Relaxed surfaces of CaTe3 (P-421m)

Miller indices refer to the conventional cell with roughly a = 7.6 Å, c = 4.1 Å. A slab's termination, or an adsorbate's site, needn't be the most stable one. Unless it was free, the lattice is the bulk crystal's, which may come from another functional.

A (100) slab (4 Ca and 12 Te atoms), relaxed in r2SCAN with the first 6 atoms held:
16
Lattice="4.1753 0 0 0 7.8274 0 0 0 30.0713" pbc="T T F"
Ca 0 0 13.079
Te 0.733 3.914 13.079
Te 2.322 2.259 14.734
Te 1.853 6.172 15.337
Te 3.442 0 16.992
Ca 0 3.914 16.992
Te 2.264 5.621 7.565
Te 3.973 7.448 8.853
Ca 0.173 4.138 9.646
Te 2.375 1.503 10.44
Te 2.288 5.671 11.563
Te 1.887 1.757 18.508
Te 1.8 5.417 19.632
Ca 4.002 0.225 20.426
Te 0.202 3.534 21.218
Te 1.911 1.707 22.506

A (210) slab (12 Ca and 36 Te atoms), relaxed in r2SCAN with the first 20 atoms held:
48
Lattice="8.3506 0 0 0 17.5026 0 0 0 25.5216" pbc="T T F"
Te 0.733 7.001 11.011
Te 4.908 7.001 11.011
Ca 0 15.752 11.011
Ca 4.175 15.752 11.011
Te 1.853 10.031 12.021
Te 6.028 10.031 12.021
Te 2.322 0.74 12.291
Te 6.498 0.74 12.291
Ca 0 3.501 12.761
Ca 4.175 3.501 12.761
Te 3.442 12.252 12.761
Te 7.618 12.252 12.761
Te 2.322 6.261 13.231
Te 6.498 6.261 13.231
Te 1.853 14.472 13.501
Te 6.028 14.472 13.501
Te 0.733 0 14.511
Te 4.908 0 14.511
Ca 0 8.751 14.511
Ca 4.175 8.751 14.511
Te 7.178 12.428 7.524
Ca 8.258 5.39 8.544
Te 6.201 7.84 8.621
Te 1.968 7.865 8.577
Te 2.035 16.409 8.738
Te 6.165 16.598 8.696
Te 4.765 12.976 8.755
Te 0.965 13.138 9.122
Te 3.498 1.28 9.254
Te 7.704 1.34 9.37
Ca 8.156 10.163 9.627
Ca 4 10.075 9.664
Te 2.022 3.639 10.049
Te 6.132 3.664 9.964
Te 6.197 3.362 15.472
Te 1.956 3.337 15.557
Ca 3.981 14.341 15.894
Ca 8.176 14.429 15.858
Te 3.529 5.661 16.152
Te 7.673 5.721 16.268
Te 5.14 11.365 16.399
Te 1.989 7.905 16.825
Te 6.21 8.095 16.784
Te 0.59 11.528 16.767
Te 6.144 16.639 16.945
Te 2.025 16.663 16.9
Ca 4.083 1.611 16.978
Te 3.003 12.076 17.998
